Relaxed point defects in Zn2Mo3O8 (P63mc)

Each is one defect in a periodic cell, named by the atoms that it adds and removes. Nearby atoms may have rearranged, and its site needn't be the most stable one. Unless it was free, the lattice is the bulk crystal's, which may come from another functional.

One O vacancy (Mo18O47Zn12, net moment 2 μB), relaxed in r2SCAN+U:
77
Lattice="8.6601 4.9999 0 -8.6601 4.9999 0 2.8867 4.9999 9.9096" pbc="T T T"
Zn 0 3.298 0.011
Zn -2.854 8.343 0
Zn 2.853 8.342 0.004
O -2.875 5.005 0.54
O 2.875 5.004 0.541
O -1.593 2.458 0.795
O 1.593 2.459 0.796
O -5.719 5.139 0.789
O 0 5.085 0.82
O 5.718 5.138 0.79
O -1.332 7.413 0.816
O 1.332 7.413 0.817
O -4.398 7.459 0.82
O 4.399 7.458 0.821
Mo -2.921 3.558 1.959
Mo 2.921 3.558 1.96
Mo -1.61 5.696 1.965
Mo 1.609 5.696 1.966
Mo -7.254 5.781 1.998
Mo -4.106 5.757 1.96
Mo 4.106 5.757 1.961
Mo 7.254 5.783 1.998
Mo -0.001 8.47 2.023
O 8.661 6.702 2.977
O -1.457 4.13 3.113
O 1.458 4.13 3.115
O 4.345 4.202 3.114
O 0 6.546 3.053
O -5.644 6.722 3.055
O -2.842 6.668 3.122
O 2.841 6.667 3.123
O 5.644 6.723 3.055
O -1.48 9.157 3.091
O 1.48 9.155 3.09
O 4.314 9.202 3.112
Zn 0.001 3.304 4.256
Zn -2.886 8.338 4.273
Zn 2.885 8.335 4.274
Zn -0.001 6.651 4.979
Zn 5.755 6.674 4.985
Zn 2.906 11.67 4.985
O 2.888 5.004 5.516
O 0.003 9.998 5.498
O 5.77 10.002 5.503
O 0.005 4.87 5.79
O -4.218 7.572 5.79
O -1.545 7.562 5.78
O 1.54 7.553 5.794
O 4.212 7.562 5.794
O 7.326 7.557 5.761
O -2.89 9.888 5.79
O 2.886 9.879 5.78
O 1.345 12.558 5.771
Mo 1.627 4.271 6.925
Mo -2.885 6.455 6.92
Mo 2.881 6.455 6.933
Mo -4.513 9.277 6.932
Mo -1.259 9.274 6.915
Mo 1.259 9.272 6.919
Mo 4.513 9.276 6.924
Mo 7.034 9.272 6.914
Mo 0.004 11.453 6.913
O -2.885 8.335 7.968
O 2.884 8.334 7.974
O 8.661 8.329 7.963
O 1.449 5.822 8.102
O 4.319 5.83 8.103
O -0.005 8.336 8.072
O 5.779 8.329 8.065
O -1.441 10.841 8.063
O 1.448 10.836 8.067
O 4.327 10.836 8.072
O 7.218 10.834 8.068
O 2.886 13.34 8.095
Zn -0.024 6.68 9.223
Zn 5.799 6.679 9.223
Zn 2.885 11.654 9.239

Cu in place of one Zn atom (CuMo18O48Zn11, charge +1, atomic moments summing to 1.9 μB), loosely relaxed in r2SCAN:
78
Lattice="0 0 9.9285 8.6424 4.9897 0 0 9.9794 0" pbc="T T T"
O 8.635 4.995 0.548
O 2.88 4.994 0.559
O 5.724 10.044 0.565
O 1.569 2.429 0.818
O 5.766 5.11 0.823
O 1.333 7.413 0.815
O 4.424 7.432 0.84
O 7.069 7.458 0.839
O 2.894 10.088 0.829
O 4.227 12.41 0.828
O 7.316 12.411 0.822
O 8.616 10.075 0.872
Mo 7.093 10.669 1.941
Mo 1.245 0.74 1.959
Mo 2.876 3.54 1.963
Mo 1.639 5.73 1.979
Mo 4.145 5.722 1.967
Mo 7.377 5.712 1.965
Mo 5.8 8.514 1.971
Mo 4.448 10.71 1.952
Mo 8.637 13.521 1.961
O 5.767 6.671 3.023
O 2.889 11.632 3.019
O 5.768 11.642 3.03
O 8.636 11.636 3.021
O 1.446 4.159 3.127
O 4.327 4.153 3.116
O 7.203 4.159 3.127
O 2.885 6.65 3.141
O 8.638 6.657 3.12
O 4.307 9.139 3.084
O 1.443 9.153 3.107
O 7.202 9.145 3.155
Zn 0.011 3.323 4.302
Zn 2.875 8.317 4.291
Zn 5.76 13.296 4.278
Zn 2.884 1.665 4.971
Zn 0.003 6.65 4.968
Zn 5.766 6.655 4.972
O 2.885 4.991 5.519
O 0.008 9.981 5.515
O 5.768 9.981 5.523
O 1.345 2.555 5.793
O 0.004 4.872 5.801
O 5.766 4.872 5.787
O 1.547 7.544 5.787
O 4.224 7.547 5.793
O 7.308 7.546 5.798
O 2.889 9.859 5.782
O 4.436 12.533 5.777
O 7.099 12.532 5.779
Mo 0.004 1.454 6.934
Mo 1.626 4.264 6.936
Mo 4.142 4.261 6.927
Mo 7.384 4.271 6.921
Mo 2.878 6.441 6.931
Mo 4.51 9.248 6.93
Mo 1.268 9.261 6.926
Mo 7.026 9.253 6.945
Mo 5.777 11.434 6.933
O 0.01 3.318 7.975
O 2.886 8.317 7.979
O 5.769 13.309 7.977
O 2.897 3.33 8.091
O 1.448 5.822 8.101
O 4.324 5.821 8.086
O 7.205 5.817 8.093
O 0.004 8.32 8.073
O 5.757 8.321 8.104
O 1.448 10.804 8.093
O 4.321 10.818 8.077
O 7.206 10.818 8.105
Zn 2.885 1.671 9.232
Zn 5.757 6.648 9.242
Zn 0.01 6.68 9.233
Cu 0.018 3.286 9.867
Zn 2.883 8.301 9.915
Zn 5.768 13.306 9.917

Cu in place of one Zn atom (CuMo18O48Zn11, charge +3), loosely relaxed in r2SCAN:
78
Lattice="0 0 9.9285 8.6424 4.9897 0 0 9.9794 0" pbc="T T T"
Zn 5.823 3.371 0.01
Zn 2.905 8.334 0.046
O 0.001 -0.001 0.581
O 2.874 5 0.567
O 5.615 9.903 0.612
O 1.593 2.445 0.843
O 5.81 5.151 0.826
O 1.343 7.431 0.833
O 4.458 7.413 0.825
O 2.87 10.148 0.798
O 4.283 12.403 0.829
O 7.161 7.513 0.874
O 8.611 10.112 0.9
O 7.306 12.403 0.871
Mo 5.928 8.424 1.901
Mo 4.489 10.844 1.947
Mo 1.273 0.74 1.975
Mo 2.864 3.558 1.98
Mo 1.63 5.737 1.984
Mo 4.143 5.729 1.975
Mo 7.398 5.681 2.013
Mo 0.026 8.52 1.988
Mo 7.056 10.706 2
O 4.352 9.203 2.9
O 5.763 6.697 3.036
O 2.929 11.627 3.04
O 8.627 11.631 3.043
O 0.018 1.674 3.136
O 4.344 4.171 3.113
O 2.901 6.671 3.133
O 1.476 9.158 3.126
O 5.781 11.693 3.113
O 1.469 4.187 3.156
O 7.219 9.153 3.167
O 7.244 14.141 3.182
Zn 2.959 8.357 4.219
Zn 0.048 3.342 4.276
Zn 5.754 3.351 4.302
Zn 5.705 6.635 4.977
Zn 2.879 11.641 5.004
Zn 8.585 11.605 4.967
O 2.894 4.985 5.531
O 5.771 9.996 5.543
O 0.148 0.085 5.576
O 1.325 2.569 5.792
O 4.437 2.562 5.803
O 5.799 4.871 5.825
O 7.283 7.505 5.796
O 1.488 7.551 5.791
O 4.179 7.551 5.772
O 2.895 9.826 5.773
O 8.616 9.844 5.802
O 7.113 12.562 5.839
Mo 4.137 4.247 6.944
Mo 1.621 4.259 6.931
Mo 2.893 6.427 6.948
Mo 8.545 6.545 6.91
Mo 1.284 9.109 6.895
Mo 4.5 9.258 6.941
Mo 7.013 9.276 6.962
Mo 5.759 11.441 6.961
Mo 7.382 14.237 6.966
O 1.416 10.783 7.889
O 0.016 3.267 7.963
O 5.793 3.35 8.002
O 2.851 8.334 7.998
O 2.876 3.316 8.095
O 1.43 5.82 8.084
O 4.313 5.805 8.095
O 7.182 5.841 8.096
O -0.001 8.288 8.099
O 5.748 8.301 8.09
O 4.301 10.812 8.093
O 7.185 10.805 8.142
Zn 2.812 1.634 9.205
Zn 5.711 6.633 9.238
Zn 0.015 6.631 9.284
Cu 0.108 3.365 9.878

Cu in place of one Zn atom (CuMo18O48Zn11, atomic moments summing to 1 μB), loosely relaxed in r2SCAN:
78
Lattice="0 0 9.9285 8.6424 4.9897 0 0 9.9794 0" pbc="T T T"
O 5.739 9.982 0.544
O 2.849 4.983 0.567
O 8.622 4.995 0.553
O 1.528 2.434 0.827
O 4.2 2.45 0.826
O 5.744 5.105 0.836
O 1.333 7.42 0.835
O 4.399 7.411 0.831
O 7.083 7.428 0.819
O 2.861 10.098 0.821
O 8.622 10.098 0.822
O 7.297 12.428 0.825
Mo 1.237 0.726 1.966
Mo 2.854 3.533 1.978
Mo 1.593 5.711 1.98
Mo 4.113 5.711 1.974
Mo 7.369 5.72 1.97
Mo 5.74 8.532 1.96
Mo 4.482 10.706 1.962
Mo 6.995 10.708 1.958
Mo 8.624 13.525 1.968
O 2.862 1.661 3.02
O 5.743 6.654 3.017
O 8.622 11.646 3.018
O 1.378 4.129 3.123
O 4.296 4.152 3.139
O 7.19 4.166 3.138
O 2.854 6.643 3.143
O 8.631 6.671 3.12
O 1.426 9.149 3.13
O 4.3 9.153 3.124
O 7.157 9.168 3.123
O 5.737 11.647 3.119
Cu 0.002 3.322 4.281
Zn 5.754 3.325 4.287
Zn 2.874 8.315 4.288
Zn 0.005 6.648 4.957
Zn 5.779 6.657 4.956
Zn 2.891 11.637 4.958
O 2.896 4.98 5.525
O 0.024 9.975 5.517
O 5.772 9.986 5.502
O 7.36 7.559 5.727
O 0.021 4.864 5.782
O 5.774 4.877 5.788
O 1.55 7.537 5.791
O 4.234 7.54 5.786
O 2.892 9.856 5.793
O 4.434 12.531 5.792
O 7.11 12.531 5.789
O 1.396 2.529 5.859
Mo 0.029 1.449 6.929
Mo 1.638 4.253 6.938
Mo 4.155 4.261 6.938
Mo 2.893 6.44 6.934
Mo 1.27 9.25 6.936
Mo 4.522 9.252 6.921
Mo 7.035 9.258 6.912
Mo 5.774 11.425 6.926
Mo 7.396 14.241 6.926
O 0.007 3.324 7.977
O 2.898 8.315 7.981
O 5.777 13.3 7.982
O 2.903 3.337 8.113
O 1.453 5.822 8.092
O 4.332 5.821 8.097
O 7.209 5.827 8.073
O 0.006 8.315 8.094
O 5.784 8.304 8.068
O 1.445 10.795 8.115
O 4.336 10.804 8.091
O 7.216 10.804 8.087
Zn 2.886 11.642 9.247
Zn 0.003 6.652 9.251
Zn 5.767 6.653 9.251
Zn 5.753 3.329 9.923
Zn 2.872 8.314 9.922
Zn 8.633 8.316 9.918

Cu in place of one Zn atom (CuMo48O128Zn31, charge -1), loosely relaxed in r2SCAN:
208
Lattice="-8.6424 -4.9897 -9.9285 -8.6424 -4.9897 9.9285 -5.7616 9.9794 -9.9285" pbc="T T T"
O -14.406 4.985 -19.305
Mo -14.405 3.529 -17.892
O -15.84 4.143 -16.729
O -12.969 4.143 -16.73
Zn -11.531 3.33 -15.566
Zn -14.402 1.663 -14.894
O -11.52 -0.002 -14.335
O -12.86 2.55 -14.062
O -15.946 2.551 -14.063
O -11.522 4.876 -14.063
Mo -12.779 -0.727 -12.924
Mo -10.265 -0.725 -12.919
Mo -17.283 1.452 -12.924
Mo -11.523 1.452 -12.923
Mo -13.147 4.271 -12.914
Mo -9.9 4.265 -12.925
O -11.52 3.325 -11.871
O -8.638 8.314 -11.87
O -11.521 -1.661 -11.756
O -18.724 0.833 -11.764
O -15.846 0.831 -11.761
O -12.961 0.831 -11.76
O -10.082 0.833 -11.759
O -14.404 3.324 -11.76
O -8.642 3.328 -11.763
O -10.079 5.82 -11.759
O -12.965 5.809 -11.742
Zn -11.525 -3.326 -10.592
Zn -14.405 1.665 -10.605
Zn -8.641 1.668 -10.594
Zn -14.403 -1.668 -9.929
Zn -8.642 -1.666 -9.926
Zn -17.284 3.325 -9.931
Zn -11.52 3.326 -9.93
Zn -8.643 8.313 -9.929
O -17.285 -0.003 -9.37
O -11.527 0.001 -9.376
O -8.645 4.991 -9.37
O -15.947 -2.555 -9.094
O -12.873 -2.563 -9.096
O -10.183 -2.553 -9.093
O -20.155 0.111 -9.1
O -14.413 0.117 -9.107
O -8.644 0.114 -9.094
O -18.817 2.428 -9.1
O -15.745 2.438 -9.096
O -13.07 2.444 -9.106
O -9.979 2.448 -9.098
O -7.306 2.448 -9.1
O -11.525 5.106 -9.095
O -7.102 7.416 -9.107
Mo -13.147 -4.264 -7.956
Mo -9.894 -4.267 -7.958
Mo -7.393 -4.268 -7.959
Mo -17.286 -1.453 -7.955
Mo -11.523 -1.445 -7.957
Mo -18.544 0.725 -7.96
Mo -16.03 0.726 -7.958
Mo -12.788 0.729 -7.963
Mo -10.273 0.72 -7.958
Mo -7.014 0.72 -7.958
Mo -14.406 3.539 -7.957
Mo -8.644 3.537 -7.959
Mo -9.901 5.715 -7.955
Mo -7.386 5.713 -7.958
O -17.286 -3.327 -6.903
O -11.524 -3.327 -6.905
O -14.409 1.666 -6.907
O -8.643 1.663 -6.906
O -5.762 6.647 -6.908
O -12.965 -5.822 -6.79
O -8.643 -3.375 -6.765
O -20.167 -3.329 -6.794
O -14.406 -3.327 -6.79
O -18.726 -0.832 -6.793
O -15.847 -0.83 -6.793
O -12.974 -0.821 -6.8
O -10.125 -0.808 -6.764
O -7.161 -0.808 -6.765
O -17.287 1.662 -6.794
O -11.539 1.666 -6.801
O -5.748 1.666 -6.801
O -12.967 4.159 -6.793
O -10.084 4.158 -6.793
O -7.203 4.158 -6.794
O -8.643 6.65 -6.793
Cu -8.641 -1.664 -5.793
Zn -11.518 -6.649 -5.637
Zn -14.4 -1.659 -5.637
Zn -11.525 3.32 -5.638
Zn -5.764 3.321 -5.639
Zn -17.284 -3.329 -4.964
Zn -11.499 -3.314 -4.968
Zn -5.787 -3.314 -4.97
Zn -8.64 1.638 -4.968
Zn -14.4 1.659 -4.966
Zn -11.521 6.65 -4.964
O -14.403 -4.989 -4.407
O -8.641 -4.989 -4.404
O -17.285 0.002 -4.41
O -11.522 0.001 -4.404
O -5.76 0 -4.402
O -8.64 4.988 -4.409
O -12.862 -7.426 -4.135
O -17.283 -5.107 -4.133
O -11.523 -5.103 -4.133
O -18.826 -2.437 -4.135
O -15.744 -2.437 -4.135
O -13.062 -2.438 -4.134
O -9.998 -2.445 -4.072
O -7.285 -2.445 -4.071
O -4.224 -2.439 -4.134
O -14.407 -0.118 -4.134
O -8.641 -0.094 -4.07
O -15.943 2.554 -4.135
O -12.864 2.557 -4.134
O -10.181 2.554 -4.135
O -7.102 2.553 -4.133
O -4.419 2.557 -4.134
O -11.523 4.873 -4.134
O -5.759 4.873 -4.134
Mo -15.659 -5.715 -2.992
Mo -13.144 -5.714 -2.995
Mo -9.897 -5.709 -2.988
Mo -14.402 -3.536 -2.996
Mo -8.641 -3.527 -2.996
Mo -16.028 -0.724 -2.995
Mo -12.773 -0.728 -2.988
Mo -10.256 -0.729 -2.996
Mo -7.026 -0.73 -2.995
Mo -4.509 -0.728 -2.985
Mo -11.517 1.449 -2.987
Mo -5.765 1.449 -2.986
Mo -17.286 1.454 -2.997
Mo -13.147 4.264 -2.994
Mo -9.898 4.263 -2.996
Mo -7.384 4.262 -2.995
O -17.283 -6.652 -1.94
O -11.525 -6.654 -1.943
O -14.406 -1.664 -1.943
O -8.641 -1.662 -1.932
O -11.523 3.331 -1.942
O -5.76 3.331 -1.942
O -14.403 -6.651 -1.831
O -15.843 -4.157 -1.832
O -12.965 -4.158 -1.829
O -10.077 -4.171 -1.815
O -11.531 -1.651 -1.814
O -5.751 -1.652 -1.811
O -15.847 0.831 -1.833
O -12.966 0.833 -1.834
O -10.096 0.837 -1.813
O -7.186 0.836 -1.812
O -4.316 0.834 -1.832
O -1.439 0.832 -1.829
O -14.404 3.329 -1.83
O -8.642 3.331 -1.829
Zn -14.401 -8.315 -0.666
Zn -11.513 -3.321 -0.681
Zn -5.763 -3.323 -0.677
Zn -14.403 1.661 -0.677
Zn -8.641 1.659 -0.679
Zn -14.402 -1.668 -0.002
Zn -8.638 -1.665 0
Zn -11.519 3.324 -0.002
O -14.402 -4.988 0.552
O -8.641 -4.989 0.559
O -11.521 0.001 0.559
O -5.764 -0.002 0.563
O -15.744 -7.543 0.835
O -11.514 -4.871 0.823
O -10.178 -2.55 0.836
O -7.1 -2.553 0.837
O -4.424 -2.554 0.835
O -12.853 -2.547 0.824
O -14.403 0.112 0.831
O -8.642 0.114 0.836
O -2.895 0.11 0.831
O -13.061 2.427 0.822
O -9.98 2.434 0.833
Mo -14.406 -6.434 1.97
Mo -13.14 -4.26 1.965
Mo -9.899 -4.264 1.971
Mo -7.385 -4.264 1.974
Mo -11.522 -1.451 1.971
Mo -5.762 -1.452 1.977
Mo -12.781 0.724 1.97
Mo -10.265 0.726 1.973
Mo -7.019 0.726 1.976
O -14.405 -8.317 3.021
O -11.519 -3.324 3.022
O -5.763 -3.328 3.026
O -12.955 -5.811 3.128
O -10.083 -5.82 3.135
O -8.642 -3.329 3.137
O -12.962 -0.832 3.135
O -10.084 -0.83 3.137
O -7.202 -0.831 3.139
Zn -11.532 -6.651 4.291
Zn -8.646 -1.664 4.293
Zn -11.525 -3.331 4.963
O -8.642 -4.987 5.522
O -11.519 -5.108 5.795
O -9.982 -2.437 5.796
O -7.302 -2.436 5.795
Mo -9.9 -5.714 6.934
Mo -8.641 -3.537 6.937
O -7.201 -4.157 8.098

Ti in place of one Mo atom (Mo17O48TiZn12), loosely relaxed in r2SCAN:
78
Lattice="0 0 9.9285 8.6424 4.9897 0 0 9.9794 0" pbc="T T T"
Zn 5.752 3.335 0.013
Zn 2.868 8.318 0.013
O 2.881 4.99 0.553
O 0 9.978 0.554
O 5.758 9.98 0.552
O 1.534 2.441 0.833
O 4.215 2.44 0.839
O 5.759 5.115 0.826
O 1.329 7.423 0.826
O 4.423 7.431 0.82
O 7.09 7.427 0.805
O 2.875 10.095 0.842
O 8.635 10.104 0.805
O 7.299 12.411 0.816
Mo 2.881 3.545 1.973
Mo 1.62 5.717 1.965
Mo 4.139 5.719 1.964
Mo 7.381 5.717 1.966
Mo 5.757 8.528 1.968
Mo 1.254 10.702 1.971
Mo 4.501 10.705 1.969
Mo 7.017 10.708 1.967
Mo 8.64 13.513 1.966
O 2.879 1.665 3.015
O 5.759 6.657 3.024
O 8.638 11.641 3.024
O 1.435 4.159 3.126
O 4.319 4.163 3.136
O 7.196 4.16 3.123
O 2.876 6.656 3.123
O 8.638 6.654 3.125
O 1.433 9.147 3.136
O 7.206 9.145 3.117
O 4.327 9.152 3.141
O 5.761 11.635 3.137
Zn 2.88 8.304 4.29
Zn 8.64 8.316 4.296
Zn 5.772 13.31 4.287
Zn 2.871 1.666 4.942
Zn 5.754 6.678 4.978
Zn 8.616 11.626 4.982
O 2.91 5.005 5.513
O 0.005 9.952 5.514
O 5.934 9.905 5.639
O 1.366 2.535 5.804
O 0.069 4.85 5.776
O 5.753 4.879 5.796
O 1.533 7.547 5.794
O 7.348 7.497 5.773
O 4.201 7.568 5.79
O 2.905 9.877 5.804
O 4.42 12.503 5.799
O 7.071 12.542 5.783
Mo 0.009 1.431 6.921
Mo 1.643 4.271 6.917
Mo 4.149 4.286 6.941
Mo 2.897 6.454 6.927
Ti 7.169 9.149 6.929
Mo 1.246 9.233 6.94
Mo 7.381 14.221 6.923
Mo 4.453 9.332 6.98
Mo 5.668 11.438 6.97
O 7.199 10.819 7.942
O 0.047 3.304 7.98
O 2.886 8.338 8.001
O 5.76 8.304 7.958
O 5.747 13.289 7.999
O 2.892 3.338 8.094
O 1.447 5.824 8.083
O 4.319 5.827 8.11
O 7.204 5.812 8.081
O 1.434 10.794 8.101
O 8.635 13.302 8.105
O 4.28 10.832 8.191
Zn 5.768 6.69 9.222
Zn 8.605 11.615 9.217
Zn 2.823 1.698 9.275
Zn 8.64 8.317 9.92

Ti in place of one Mo atom (Mo17O48TiZn12, charge +2), loosely relaxed in r2SCAN:
78
Lattice="0 0 9.9285 8.6424 4.9897 0 0 9.9794 0" pbc="T T T"
Zn 2.88 8.312 0.046
Zn 5.761 13.296 0.049
Zn 0.003 3.316 0.056
O 0.014 9.961 0.549
O 2.893 4.97 0.558
O 5.763 9.968 0.562
O 1.546 2.423 0.836
O 0 5.109 0.805
O 5.77 5.098 0.825
O 1.341 7.41 0.822
O 4.44 7.419 0.81
O 7.09 7.409 0.804
O 2.89 10.086 0.849
O 4.228 12.397 0.847
O 7.312 12.389 0.812
Mo 2.898 3.523 1.977
Mo 1.631 5.706 1.966
Mo 4.154 5.704 1.965
Mo 7.396 5.692 1.964
Mo 0.008 8.513 1.964
Mo 5.766 8.516 1.977
Mo 1.265 10.677 1.973
Mo 4.514 10.689 1.987
Mo 7.023 10.692 1.976
O 0.005 6.639 3.019
O 5.772 6.64 3.019
O 2.887 11.625 3.035
O 0.004 1.635 3.127
O 1.458 4.153 3.128
O 4.326 4.153 3.141
O 2.89 6.636 3.123
O 1.44 9.127 3.143
O 7.217 9.129 3.134
O 7.21 14.121 3.126
O 4.339 9.131 3.159
O 5.774 11.617 3.158
Zn 0.044 3.29 4.212
Zn 2.878 8.281 4.261
Zn 5.776 13.31 4.258
Zn 2.854 1.664 4.948
Zn 5.706 6.635 4.943
Zn 8.617 11.685 4.943
O 2.904 4.985 5.531
O 0.01 9.951 5.524
O 1.327 2.551 5.794
O 0.025 4.881 5.773
O 5.742 4.868 5.806
O 1.527 7.547 5.808
O 7.303 7.506 5.764
O 4.184 7.552 5.801
O 2.914 9.863 5.832
O 5.825 9.935 5.776
O 4.429 12.484 5.835
O 7.064 12.551 5.799
Ti 7.336 9.064 6.814
Mo 0.017 1.409 6.94
Mo 1.663 4.251 6.941
Mo 2.876 6.441 6.937
Mo 7.378 14.237 6.932
Mo 4.153 4.293 6.955
Mo 1.228 9.219 6.95
Mo 4.401 9.255 6.996
Mo 5.702 11.509 7
O 5.697 8.395 7.924
O 7.096 10.817 7.928
O 2.881 8.316 8.006
O 8.636 8.311 8.002
O 5.76 13.294 8.009
O 2.897 3.33 8.104
O 1.419 5.812 8.077
O 4.318 5.847 8.106
O 7.186 5.835 8.074
O 1.436 10.784 8.102
O 4.257 10.838 8.136
O 8.613 13.285 8.103
Zn 2.836 1.681 9.309
Zn 5.766 6.654 9.273
Zn 8.641 11.63 9.269

Ti in place of one Mo atom (Mo17O48TiZn12, charge -2), loosely relaxed in r2SCAN:
78
Lattice="0 0 9.9285 8.6424 4.9897 0 0 9.9794 0" pbc="T T T"
O 2.88 4.984 0.56
O 5.76 9.969 0.565
O 8.639 14.962 0.557
O 1.538 2.43 0.83
O 5.76 5.107 0.835
O 1.331 7.417 0.835
O 4.411 7.424 0.847
O 7.106 7.422 0.837
O 2.876 10.08 0.847
O 8.641 10.081 0.836
O 4.225 12.416 0.844
O 7.293 12.414 0.845
Mo 2.878 3.532 1.973
Mo 1.619 5.707 1.973
Mo 4.139 5.713 1.973
Mo 7.382 5.709 1.973
Mo 5.76 8.517 1.974
Mo 1.254 10.697 1.971
Mo 4.502 10.697 1.973
Mo 7.02 10.698 1.972
Mo 8.638 13.51 1.972
O 5.761 6.646 3.029
O 2.877 11.635 3.019
O 8.64 11.636 3.026
O 0.001 1.66 3.132
O 1.436 4.143 3.131
O 4.321 4.153 3.133
O 7.195 4.153 3.135
O 2.874 6.647 3.136
O 1.437 9.138 3.134
O 4.323 9.143 3.139
O 7.201 9.14 3.129
O 5.76 11.631 3.135
Zn 2.888 8.312 4.327
Zn 8.624 8.317 4.339
Zn 5.761 13.288 4.327
Zn 5.776 6.68 4.999
Zn 2.899 11.622 4.973
Zn 8.619 11.602 4.996
O 2.892 4.987 5.513
O 0.002 9.955 5.512
O 5.809 9.939 5.558
O 1.377 2.52 5.811
O 4.412 2.58 5.76
O 0.071 4.838 5.76
O 5.762 4.886 5.805
O 1.524 7.52 5.801
O 4.201 7.52 5.778
O 7.359 7.484 5.765
O 2.846 9.845 5.761
O 7.103 12.545 5.773
Mo 1.617 4.258 6.92
Mo 4.139 4.256 6.935
Mo 2.893 6.433 6.934
Mo 8.64 6.429 6.925
Mo 1.257 9.24 6.935
Mo 7.388 14.22 6.928
Ti 7.04 9.227 6.951
Mo 4.512 9.283 6.963
Mo 5.731 11.395 6.962
O 0.049 3.285 7.975
O 5.76 3.347 7.997
O 2.854 8.292 7.998
O 2.885 3.326 8.102
O 1.459 5.804 8.109
O 4.315 5.801 8.116
O 7.218 5.797 8.107
O 0.004 8.314 8.113
O 5.784 8.288 8.085
O 1.437 10.79 8.107
O 7.234 10.786 8.076
O 4.312 10.807 8.17
Zn 2.872 1.662 9.232
Zn 5.768 6.693 9.198
Zn 8.598 11.604 9.199
Zn 5.76 3.326 9.912
Zn 2.877 8.308 9.912
Zn 8.634 8.313 9.884

Ti in place of one Mo atom (Mo17O48TiZn12, charge +1, atomic moments summing to 0.9 μB), loosely relaxed in r2SCAN:
78
Lattice="0 0 9.9285 8.6424 4.9897 0 0 9.9794 0" pbc="T T T"
Zn 0 3.326 0.032
Zn 5.755 3.333 0.031
Zn 2.87 8.318 0.03
O 2.885 4.987 0.549
O 0.005 9.975 0.55
O 5.757 9.982 0.553
O 1.541 2.437 0.829
O 4.219 2.436 0.841
O 5.762 5.115 0.821
O 1.33 7.421 0.821
O 4.43 7.432 0.812
O 7.085 7.426 0.8
O 2.88 10.095 0.844
O 8.634 10.109 0.8
O 7.303 12.405 0.811
Mo 2.887 3.544 1.97
Mo 1.625 5.718 1.961
Mo 4.144 5.717 1.959
Mo 7.383 5.712 1.961
Mo 0.001 8.522 1.962
Mo 5.756 8.532 1.97
Mo 1.257 10.697 1.97
Mo 4.505 10.704 1.972
Mo 7.014 10.708 1.969
O 2.881 1.664 3.017
O 5.762 6.656 3.02
O 8.64 11.639 3.022
O 1.441 4.162 3.122
O 4.32 4.165 3.135
O 7.201 4.159 3.121
O 8.639 6.649 3.121
O 2.88 6.652 3.119
O 1.433 9.144 3.137
O 4.329 9.15 3.149
O 7.206 9.145 3.122
O 5.763 11.634 3.147
Zn 0.01 3.321 4.258
Zn 5.777 3.34 4.267
Zn 2.875 8.292 4.269
Zn 2.856 1.673 4.932
Zn 5.74 6.667 4.962
Zn 8.619 11.644 4.965
O 2.912 5.001 5.52
O 0.008 9.95 5.523
O 5.891 9.915 5.719
O 1.356 2.541 5.803
O 0.053 4.855 5.774
O 5.749 4.876 5.796
O 1.533 7.549 5.797
O 7.338 7.503 5.768
O 4.197 7.564 5.794
O 2.909 9.877 5.811
O 4.424 12.496 5.809
O 7.071 12.544 5.788
Mo 0.02 1.423 6.93
Mo 1.66 4.264 6.926
Mo 4.154 4.298 6.949
Mo 2.893 6.455 6.93
Ti 7.265 9.096 6.895
Mo 1.239 9.222 6.948
Mo 7.375 14.225 6.927
Mo 4.415 9.307 6.976
Mo 5.673 11.483 6.971
O 5.752 8.365 7.932
O 7.142 10.802 7.925
O 0.034 3.313 7.996
O 2.885 8.33 8.004
O 5.753 13.292 8.003
O 2.901 3.338 8.097
O 1.436 5.822 8.075
O 4.325 5.845 8.107
O 7.199 5.824 8.073
O 1.439 10.785 8.1
O 8.623 13.29 8.102
O 4.269 10.837 8.167
Zn 5.771 6.704 9.233
Zn 8.603 11.61 9.232
Zn 2.828 1.694 9.289

N in place of one O atom (Mo18NO47Zn12, charge +1), loosely relaxed in r2SCAN:
78
Lattice="0 0 9.9285 8.6424 4.9897 0 0 9.9794 0" pbc="T T T"
Zn 0.007 3.327 0.037
Zn 2.887 8.316 0.034
Zn 5.766 13.306 0.027
O 2.891 4.992 0.562
O 5.771 9.976 0.563
O 8.638 14.962 0.562
O 1.547 2.435 0.835
O 4.226 2.439 0.844
O 0.011 5.12 0.812
O 5.76 5.106 0.846
O 1.335 7.415 0.815
O 4.429 7.422 0.839
O 7.105 7.423 0.834
O 2.887 10.095 0.831
O 7.304 12.417 0.843
Mo 2.887 3.539 1.976
Mo 1.631 5.713 1.979
Mo 4.143 5.713 1.985
Mo 7.385 5.706 1.979
Mo 0 8.521 1.977
Mo 5.765 8.526 1.981
Mo 1.261 10.701 1.969
Mo 4.514 10.703 1.973
Mo 7.028 10.709 1.974
O 0.009 6.649 3.036
O 5.765 6.652 3.041
O 2.895 11.635 3.003
O 0.003 1.653 3.131
O 1.434 4.16 3.137
O 2.881 6.655 3.14
O 1.445 9.148 3.131
O 4.328 9.149 3.144
O 7.206 9.149 3.135
O 5.767 11.637 3.143
O 7.21 14.135 3.148
O 4.31 4.161 3.162
Zn 2.875 8.322 4.281
Zn 8.625 8.298 4.256
Zn 5.775 13.304 4.287
Zn 2.971 11.571 4.913
Zn 5.783 6.642 4.975
Zn 0.022 6.654 4.979
O 8.618 4.982 5.532
O 5.767 9.997 5.537
O 2.749 5.094 5.602
N 1.449 2.519 5.74
O 4.436 2.574 5.814
O 5.738 4.867 5.825
O 4.222 7.527 5.83
O 7.329 7.541 5.801
O 1.557 7.586 5.789
O 2.908 9.849 5.812
O 8.619 9.867 5.834
O 7.109 12.533 5.816
Mo 1.571 3.937 6.769
Mo 1.247 9.259 6.941
Mo 7.022 9.276 6.948
Mo 7.374 14.233 6.943
Mo 4.124 4.24 6.982
Mo 8.611 6.414 6.963
Mo 2.906 6.509 6.974
Mo 4.514 9.276 6.956
Mo 5.769 11.441 6.956
O 0.028 3.346 7.996
O 5.736 3.336 8.008
O 1.526 5.925 7.956
O 2.898 8.32 8.005
O 2.894 3.289 8.111
O 4.373 5.826 8.065
O 7.194 5.795 8.127
O 0.005 8.313 8.1
O 5.773 8.315 8.099
O 1.434 10.805 8.11
O 4.332 10.814 8.12
O 7.209 10.818 8.119
Zn 0.017 6.65 9.257
Zn 5.775 6.669 9.289
Zn 2.886 11.621 9.287
